Relaxed surfaces of La5Ni2Si3 (P63/m)

Miller indices refer to the conventional cell with roughly a = 16.2 Å, c = 4.3 Å. A slab's termination, or an adsorbate's site, needn't be the most stable one. Unless it was free, the lattice is the bulk crystal's, which may come from another functional.

A (12-31) slab (80 La, 32 Ni and 48 Si atoms, net moment 18 μB), relaxed in r2SCAN with the first 77 atoms held:
160
Lattice="16.7043 0 0 -5.4255 17.5574 0 0 0 30.4071" pbc="T T F"
La 1.889 15.168 12.136
Si 6.643 16.858 12.088
Si -1.164 8.88 12.225
Si 8.245 0.635 12.389
Si 11.668 10.372 12.422
La -0.402 11.993 12.469
La -3.962 13.405 12.62
Si 7.663 11.778 12.732
La 14.704 0.901 12.84
Ni -2.868 16.482 12.776
Ni 3.512 7.768 12.902
La 9.024 14.635 12.964
Ni 4.466 16.611 13.029
Si -0.639 3.758 13.072
La 10.986 2.131 13.185
La 7.426 3.543 13.336
Si 12.06 5.164 13.382
Si -1.221 14.901 13.415
Si 8.188 6.656 13.579
La 5.135 0.367 13.668
Si 11.66 16.235 13.716
La 1.978 5.351 13.837
La 1.714 1.539 13.955
Ni 13.789 3.627 13.959
Ni 9.863 5.008 14.26
La 2.933 11.827 14.329
La -1.907 6.411 14.368
La 1.106 8.763 14.416
Si 4.33 3.293 14.596
La 10.94 7.882 14.577
Ni 4.097 9.063 14.596
La -2.745 10.243 14.615
Si 3.865 14.832 14.596
La 7.089 9.363 14.776
La 10.102 11.714 14.824
La 5.262 6.298 14.864
Ni -1.668 13.117 14.932
Ni 11.11 14.498 15.234
La 6.48 16.586 15.238
La 6.217 12.775 15.356
La 8.485 0.2 15.524
Si 13.239 1.89 15.476
Si 0.007 11.469 15.613
Si 9.415 3.224 15.778
Si -3.865 12.962 15.811
La 0.768 14.582 15.857
La -2.792 15.994 16.008
Si 8.833 14.367 16.12
Ni 3.728 1.514 16.164
La -0.829 3.49 16.229
Ni 4.683 10.357 16.29
Ni 11.062 1.643 16.417
La 10.194 17.225 16.352
Si 0.532 6.347 16.46
La 12.157 4.721 16.573
La 8.597 6.132 16.724
Si 13.23 7.753 16.77
Si -0.05 17.49 16.803
Si 9.359 9.245 16.967
Si 1.552 1.267 17.105
La 6.306 2.957 17.056
La 3.148 7.94 17.225
La 2.885 4.128 17.343
Ni -1.745 6.216 17.347
Ni 11.034 7.597 17.648
La 4.104 14.416 17.717
La -0.737 9.001 17.757
La 2.277 11.352 17.804
Si 5.501 5.883 17.984
La 12.11 10.471 17.965
Ni 5.268 11.652 17.985
La -1.574 12.832 18.004
Si 5.035 17.421 17.985
La 8.259 11.952 18.165
La 11.273 14.303 18.212
La 6.432 8.887 18.252
Ni -0.498 15.707 18.321
Si 1.537 9.829 8.294
La 4.121 11.557 8.463
La 3.454 7.522 8.613
La 0.765 12.75 8.817
Si 5.603 14.272 9.005
La -1.378 9.481 9.193
Si 1.674 15.668 9.194
La 8.054 16.012 9.391
Si 6.015 9.366 9.45
La 11.767 11.258 9.529
La 7.744 12.095 9.649
Ni 3.343 14.085 9.627
La 4.415 17.096 9.801
La 6.337 0.953 9.926
Si 14.878 1.105 9.873
Ni 1.949 4.893 9.854
Ni -4.019 13.842 9.873
Si -2.165 12.364 9.968
Si 10.883 2.44 10.178
La 0.706 2.671 10.337
Si 10.348 13.824 10.313
La -1.44 15.403 10.331
Si 6.977 3.921 10.397
Ni 12.608 1.022 10.554
La -4.927 16.54 10.569
Ni 8.722 2.402 10.839
La 13.625 3.781 10.872
Ni 3.038 6.539 11.04
La 9.744 5.236 11.144
La 0.013 6.217 11.069
Si 3.14 0.699 11.211
La 5.996 6.773 11.235
La 1.862 9.399 11.205
Si 2.726 12.329 11.185
La 4.08 3.672 11.319
La 12.838 7.76 11.357
La 8.846 9.191 11.448
Ni -2.841 10.531 11.464
Ni 9.93 11.915 11.719
La 5.328 13.986 11.975
La 5.06 10.27 12.126
La 13.146 1.64 18.618
La 7.368 15.403 18.687
Ni -4.403 17.068 18.652
La 9.648 2.779 18.906
Si 14.506 4.404 18.854
Si 1.211 14.009 19.057
La 1.953 17.157 19.103
La 3.786 0.978 19.241
Si 10.437 5.816 19.189
Si -2.678 15.464 19.238
Ni 12.224 4.314 19.388
Ni 4.888 4.151 19.579
La 0.349 6.052 19.61
Si 10.055 16.965 19.558
La 13.239 7.098 19.739
La 0.165 2.196 19.763
Si 1.77 8.848 19.89
Ni 5.838 12.628 19.989
Si 6.459 2.51 20.088
La 9.764 8.753 20.139
Ni -0.547 8.806 20.315
Si -2.396 10.206 20.283
Si 2.688 3.908 20.352
La 7.464 5.512 20.392
Si 10.28 11.972 20.521
Ni 12.032 10.424 20.553
La 4.071 6.697 20.7
La 4.333 10.378 20.688
Ni 6.597 14.527 21.029
La 0.337 11.373 21.106
Si 6.716 8.459 21.232
La 5.289 17.078 21.175
La 3.497 13.995 21.347
La -3.575 12.922 21.35
La -0.351 15.312 21.43
Ni 6.346 0.729 21.521
La 9.26 14.768 21.542
Ni 2.581 2.016 21.633
La -3.968 16.853 21.589
La 7.507 11.438 21.713
Si 2.454 16.659 22.031
Si 4.227 0.551 22.172

A (21-31) slab (80 La, 32 Ni and 48 Si atoms, net moment 16.5 μB), relaxed in r2SCAN with the first 60 atoms held:
160
Lattice="16.7043 0 0 5.4255 17.5574 0 0 0 29.0061" pbc="T T F"
Si 7.346 11.302 12.103
La 17.441 12.128 12.074
La 10.272 12.636 12.095
La 2.745 8.771 12.448
La 6.937 14.474 12.423
Si 10.033 15.756 12.514
Si 15.002 14.164 12.561
Ni 17.278 15.054 12.668
La 2.632 0.661 12.835
Si 21.652 16.914 12.757
La 8.851 3.435 12.864
Ni 12.022 10.357 12.998
La 15.192 17.28 13.132
La 15.986 2.496 13.161
Si 2.391 3.8 13.239
Ni 6.765 5.661 13.328
Si 9.042 6.551 13.434
Si 14.01 4.958 13.482
La 4.594 11.944 13.548
La 17.107 6.24 13.572
La 13.771 8.078 13.901
La 6.602 8.586 13.922
Si 16.698 9.412 13.893
La 6.052 0.63 14.041
Si 19.008 14.093 13.999
Ni 21.204 14.982 14.079
La 12.385 14.483 14.299
La 14.428 11.557 14.355
La 18.911 17.289 14.41
Ni 4.039 2.768 14.596
Si 6.215 3.741 14.605
Ni 11.436 11.652 14.692
Si 11.232 2.006 14.779
Ni 13.409 2.978 14.787
La 3.962 6.015 14.974
La 8.445 11.747 15.029
La 10.488 8.821 15.085
La 11.395 5.117 15.343
Ni 18.373 8.322 15.305
Si 3.865 9.21 15.385
Si 6.175 13.892 15.491
La 16.27 14.718 15.462
La 9.101 15.225 15.483
La 18.279 11.36 15.836
La 5.766 17.064 15.812
Si 3.437 0.788 15.902
Si 13.831 16.753 15.95
Ni 10.682 0.086 16.056
Si 15.056 1.946 16.145
La 1.461 3.25 16.223
La 7.681 6.024 16.252
Ni 10.851 12.947 16.386
La 8.596 2.312 16.52
La 14.816 5.085 16.549
Si 17.925 6.389 16.627
Ni 5.594 8.25 16.716
Si 7.871 9.14 16.822
Si 12.84 7.548 16.87
La 20.128 14.533 16.936
La 15.936 8.83 16.961
La 8.665 5.472 7.63
Si 19.03 14.595 8.233
La 18.99 10.643 8.277
Si 13.547 16.218 8.283
La 12.444 4.534 8.441
Ni 21.187 15.233 8.439
La 6.092 1.147 8.47
La 11.582 9.312 8.504
La 13.552 0.046 8.709
Si 6.141 4.226 8.687
Si 8.722 8.415 8.92
Ni 12.221 14.426 8.916
Ni 4.101 3.163 9
La 8.023 11.66 8.991
Si 10.809 12.598 9.076
La 9.661 1.144 9.198
La 3.871 6.247 9.182
Ni 10.374 6.635 9.243
Si 16.365 11.539 9.332
Ni 18.466 12.723 9.354
Si 6.322 14.356 9.486
La 16.212 14.729 9.486
La 9.392 15.47 9.457
Ni 12.885 7.274 9.733
La 5.793 17.396 9.736
Si 3.403 1.083 9.858
Ni 7.871 3.18 9.851
Si 10.024 4.146 10.025
Si 15.101 2.392 10.07
La 1.531 3.539 10.186
La 5.778 9.389 10.261
La 14.967 5.437 10.533
Si 17.854 6.668 10.531
La 13.558 12.025 10.507
La 15.683 8.902 10.638
Ni 5.75 12.398 10.642
La 7.674 6.116 10.709
Si 20.258 11.57 10.736
Ni 12.864 9.224 11.113
La 20.109 14.747 11.093
La 12.773 15.75 11.057
Ni 5.158 0.205 11.194
Si 7.35 1.293 11.267
Ni 14.524 0.392 11.352
Si 17.745 16.946 11.373
La 9.78 9.294 11.64
La 5.069 3.476 11.659
La 11.598 6.204 11.726
La 12.484 2.522 11.838
Ni 2.836 5.712 11.909
Si 4.971 6.685 12.036
La 12.669 10.597 17.102
La 5.44 11.231 17.119
Si 15.534 11.989 17.32
La 4.904 3.241 17.446
Si 17.831 16.61 17.388
Ni 20.05 17.541 17.506
La 13.19 14.059 17.648
La 12.351 2.246 17.659
La 11.233 17.115 17.652
Ni 2.859 5.369 18.028
Si 10.038 4.619 18.134
Si 5.076 6.373 18.058
Ni 12.22 5.598 18.286
Ni 10.309 14.268 18.345
La 2.768 8.58 18.35
La 9.425 11.341 18.473
La 7.432 14.391 18.531
La 10.315 7.744 18.743
Ni 17.209 10.873 18.739
Si 19.365 11.745 18.755
La 2.514 0.199 18.878
Si 21.727 16.426 18.928
La 15.148 17.151 18.885
La 15.894 2.113 19.165
La 17.104 13.836 19.192
Si 7.33 1.681 19.31
Si 2.299 3.324 19.311
Ni 9.558 2.625 19.444
Si 14.036 4.58 19.437
La 17.051 5.84 19.54
La 6.502 8.736 19.542
Ni 4.676 10.98 19.631
La 13.707 7.725 19.85
Si 16.621 8.859 19.846
La 7.486 4.63 19.882
Ni 10.129 16.09 19.873
Si 11.943 10.321 20.026
Si 6.76 11.898 19.957
La 18.948 17.031 20.201
La 14.839 11.363 20.336
Ni 13.352 2.593 20.421
Si 11.313 1.496 20.527
Si 14.154 14.461 20.475
La 3.965 5.466 20.624
La 4.32 13.578 20.566
La 4.634 1.848 20.716
La 11.344 13.292 20.721
La 11.373 4.417 20.845
La 12.308 16.803 21.105

A (12-31) slab (80 La, 32 Ni and 48 Si atoms, net moment 22 μB), relaxed in r2SCAN with the first 63 atoms held:
160
Lattice="16.7043 0 0 -5.4255 17.5574 0 0 0 29.4461" pbc="T T F"
La 5.135 0.367 12.101
Si 11.66 16.235 12.149
La 1.978 5.351 12.269
La 1.714 1.539 12.387
Ni 13.789 3.627 12.391
Ni 9.863 5.008 12.693
La -1.907 6.411 12.801
La 1.106 8.763 12.849
La 2.933 11.827 12.761
Si 4.33 3.293 13.029
La 10.94 7.882 13.01
Ni 4.097 9.063 13.029
La -2.745 10.243 13.048
Si 3.865 14.832 13.029
La 7.089 9.363 13.209
La 5.262 6.298 13.296
La 10.102 11.714 13.257
Ni -1.668 13.117 13.365
Ni 11.11 14.498 13.666
La 6.48 16.586 13.67
La 6.217 12.775 13.789
Si 13.239 1.89 13.909
La 8.485 0.2 13.957
Si 0.007 11.469 14.046
Si 9.415 3.224 14.21
Si -3.865 12.962 14.243
La 0.768 14.582 14.29
La -2.792 15.994 14.441
Ni 3.728 1.514 14.596
Si 8.833 14.367 14.553
La -0.829 3.49 14.661
Ni 4.683 10.357 14.723
Ni 11.062 1.643 14.85
La 10.194 17.225 14.785
Si 0.532 6.347 14.893
La 12.157 4.721 15.005
La 8.597 6.132 15.156
Si 13.23 7.753 15.203
Si -0.05 17.49 15.236
Si 9.359 9.245 15.4
Si 1.552 1.267 15.537
La 6.306 2.957 15.489
La 3.148 7.94 15.658
La 2.885 4.128 15.776
Ni -1.745 6.216 15.78
Ni 11.034 7.597 16.081
La 4.104 14.416 16.15
La -0.737 9.001 16.189
La 2.277 11.352 16.237
Si 5.501 5.883 16.417
La 12.11 10.471 16.398
Ni 5.268 11.652 16.417
La -1.574 12.832 16.436
Si 5.035 17.421 16.417
La 8.259 11.952 16.597
La 11.273 14.303 16.645
La 6.432 8.887 16.685
Ni -0.498 15.707 16.753
La 13.076 1.618 17.059
Ni -4.424 17.088 17.055
La 7.387 15.364 17.177
La 9.656 2.79 17.345
Si 14.41 4.479 17.297
La 8.256 16.152 8.009
Ni -4.116 13.82 8.263
Si 14.962 1.191 8.391
La 9.985 0.049 8.497
La 6.198 1.157 8.604
Si 10.976 2.767 8.721
Si -2.503 12.344 8.698
Si 6.981 4.033 8.893
Si 10.406 13.844 8.889
La -1.519 15.3 8.862
Ni 12.623 1.099 9.024
La 0.768 2.759 8.959
La -4.927 16.581 9.035
Ni 8.745 2.483 9.33
La 13.642 3.883 9.298
La 1.853 9.232 9.301
La 9.162 10.009 9.362
La -0.098 6.201 9.529
La 13.029 8.141 9.548
Si 3.138 0.728 9.604
La 9.76 5.366 9.573
La 6.108 6.811 9.698
Ni 2.489 6.28 9.82
Si 2.758 12.14 9.754
La 4.081 3.772 9.872
Ni -2.759 10.582 10.065
La 5.339 13.924 10.327
La 5.066 10.246 10.413
Ni 9.925 12.123 10.352
Si 6.665 16.793 10.498
Si -1.016 8.946 10.649
La 1.989 15.184 10.568
La -0.292 12.039 10.834
Si 8.205 0.646 10.855
Si 11.689 10.439 10.935
Ni 3.657 7.888 11.026
La -3.973 13.459 11.148
Si 7.655 11.803 11.242
Ni -2.838 16.475 11.192
Ni 4.454 16.575 11.347
La 14.687 0.919 11.368
Si -0.663 3.792 11.467
La 8.971 14.689 11.462
La 11.017 2.191 11.733
La 7.391 3.5 11.847
Si 12.076 5.201 11.79
Si -1.153 14.892 11.846
Si 8.143 6.614 12.036
Si 1.181 14.118 17.378
Si 10.521 5.823 17.605
Si -2.708 15.56 17.599
La 1.983 17.211 17.609
La 3.786 0.996 17.704
La 0.406 6.003 17.97
Si 10.028 16.971 17.957
La 0.13 2.245 18.102
Ni 4.93 4.147 18.099
Ni 12.207 4.23 18.248
Si 1.7 8.875 18.206
La 13.342 7.248 18.303
Ni 5.104 12.712 18.422
Si -2.311 10.28 18.493
Si 6.595 2.511 18.595
La 9.667 8.68 18.64
Si 10.418 11.754 18.784
La 7.388 5.528 18.866
Si 2.723 3.937 18.953
La 4.044 6.803 19.118
Ni -0.583 8.546 19.063
La 4.216 10.405 19.162
Ni 6.834 13.833 19.335
Ni 12.128 10.07 19.37
La 5.26 16.897 19.626
Si 6.658 8.619 19.68
Si 11.629 2.447 19.837
La 2.998 13.792 19.821
La 9.599 14.554 19.832
La -0.443 15.324 19.852
Ni 6.04 0.677 20.107
La -4.244 16.819 20.135
La 0.173 10.547 20.18
La 7.533 11.552 20.244
La -3.747 12.23 20.267
Ni 2.211 2.079 20.426
La 14.306 4.118 20.42
La 14.024 0.474 20.582
La 10.892 5.409 20.6
Si -1.026 6.84 20.556
Si 2.33 16.677 20.571
Si 3.818 0.39 20.695
Ni 7.383 15.623 20.701
Si 11.87 8.342 20.784
La 8.587 1.991 20.854
La 4.815 3.11 20.959
Si -0.078 2.001 21.101
Ni 13.5 6.864 21.192
La 1.144 4.621 21.453

A (31-41) slab (80 La, 32 Ni and 48 Si atoms, net moment 20 μB), relaxed in r2SCAN with the first 60 atoms held:
160
Lattice="16.7043 0 0 4.2548 20.4297 0 0 0 26.8704" pbc="T T F"
Si 10.033 17.705 11.255
Si 4.948 18.888 11.303
La 17.441 14.055 11.423
La 10.272 14.559 11.359
La 6.937 16.426 11.378
La 9.616 11.053 11.488
Ni 17.278 17.038 11.523
Si 7.346 13.245 11.588
Si 15.002 16.143 11.566
La 15.192 19.31 11.612
La 11.658 8.177 12.029
Ni 2.839 7.722 12.328
Si 5.036 8.611 12.26
La 2.745 10.806 12.348
Si 7.386 3.088 12.398
La 5.133 5.392 12.385
La 11.478 20.356 12.357
Ni 5.209 2.127 12.551
Ni 12.022 12.462 12.628
Ni 14.579 2.366 12.704
Si 12.403 1.406 12.857
La 12.565 4.567 12.898
La 4.594 14.117 12.907
Ni 4.5 17.201 12.927
La 18.911 19.531 12.87
Si 19.008 16.312 12.996
La 12.385 16.746 13.227
La 8.851 5.613 13.644
Ni 6.765 7.885 13.732
Si 9.042 8.78 13.689
Si 16.698 11.678 13.667
La 6.602 10.868 13.833
La 14.428 13.87 13.767
La 17.107 8.497 13.877
La 13.771 10.364 13.896
Si 2.391 6.035 13.953
Si 14.01 7.218 14.001
La 2.632 2.873 14.075
La 15.986 4.736 14.092
Ni 11.436 14.019 14.084
Si 4.608 0.391 14.167
Si 16.226 1.574 14.215
La 16.27 17.17 14.335
La 9.101 17.674 14.271
La 5.766 19.542 14.29
La 8.445 14.169 14.4
Ni 16.108 20.154 14.435
La 9.767 1.996 14.524
Si 6.175 16.361 14.5
Si 13.831 19.258 14.478
La 10.488 11.292 14.941
Ni 18.373 10.837 15.24
Si 3.865 11.726 15.172
La 6.052 3.042 15.269
Si 6.215 6.203 15.31
La 3.962 8.507 15.297
La 18.279 13.921 15.26
Ni 4.039 5.243 15.463
Ni 10.851 15.577 15.54
Ni 13.409 5.482 15.616
La 16.904 7.7 7.931
La 15.332 20.12 7.89
La 2.755 2.335 8.049
La 15.991 4.066 8.037
Si 11.512 2.659 8.095
La 9.019 4.513 8.101
Si 2.014 5.32 8.162
La 11.439 11.545 8.321
La 9.172 17.249 8.275
La 5.703 19.025 8.269
Si 16.546 1.162 8.434
Ni 9.372 1.776 8.446
La 7.984 13.457 8.413
Si 8.706 20.293 8.413
La 18.709 11.229 8.495
Si 10.931 14.6 8.455
Si 6.284 16.033 8.539
Ni 14.278 7.403 8.554
La 10.792 8.084 8.575
Si 8.657 10.297 8.753
Si 16.188 12.882 8.826
La 16.374 16.177 8.829
Ni 18.258 13.939 9.004
La 12.759 5.186 9.192
Ni 3.958 4.611 9.403
Si 6.126 5.347 9.41
La 3.849 7.62 9.352
La 6.257 2.219 9.517
La 12.586 17.248 9.454
Si 12.721 20.343 9.483
Ni 12.895 9.032 9.604
Ni 10.564 19.445 9.631
Ni 19.992 19.71 9.752
La 13.752 1.447 9.887
Ni 5.734 14.164 9.949
Si 17.833 18.724 9.874
Si 3.59 13.298 10.024
La 20.09 16.496 9.952
La 5.794 11.098 10.055
La 13.477 13.744 10.173
La 15.406 10.639 10.595
Si 10.135 5.759 10.71
Si 17.9 8.615 10.671
Ni 7.913 4.769 10.769
La 7.684 7.803 10.765
Ni 12.44 11.032 10.806
La 10.048 2.533 10.906
Si 15.125 4.055 11.04
La 15.065 7.187 11.009
Si 3.56 2.928 11.066
La 1.516 5.305 11.098
La 0.482 1.653 11.28
La 7.986 20.149 11.273
La 11.343 7.639 15.605
La 13.5 2.142 15.67
Si 11.203 4.503 15.693
La 20.121 17.164 15.908
Si 17.773 19.36 15.935
Ni 19.929 20.319 15.855
La 11.163 19.893 16.161
Si 7.965 11.855 16.633
Si 15.324 14.784 16.576
La 7.774 8.626 16.657
Ni 5.68 10.996 16.688
La 13.066 16.911 16.682
Si 17.798 9.105 16.806
Si 12.927 10.393 16.84
La 15.928 11.623 16.798
La 12.579 13.436 16.791
La 5.476 13.778 16.905
Ni 9.771 17.166 16.932
Si 15.164 4.737 17.03
La 1.545 5.985 16.974
La 14.758 7.847 17.005
La 3.515 0.438 17.134
La 17.059 2.281 17.143
Si 3.556 3.541 17.143
Si 8.473 1.891 17.302
Ni 10.674 2.82 17.316
Si 4.938 19.602 17.288
La 7.046 17.326 17.39
La 15.05 20.169 17.372
La 8.782 4.89 17.66
Ni 17.226 13.984 17.702
La 9.384 14.529 17.827
Ni 2.977 8.409 17.964
Ni 12.164 8.572 18.041
La 2.884 11.365 18.023
Si 19.446 14.624 17.996
La 5.021 6.134 18.093
Si 5.114 9.238 18.058
La 17.085 16.649 18.133
Ni 9.516 19.243 18.056
Ni 14.465 2.933 18.301
La 12.411 5.031 18.447
Si 10.235 7.417 18.489
Si 12.397 1.965 18.585
La 10.416 10.525 18.598
La 18.867 20.346 18.588
La 5.955 1.937 18.785
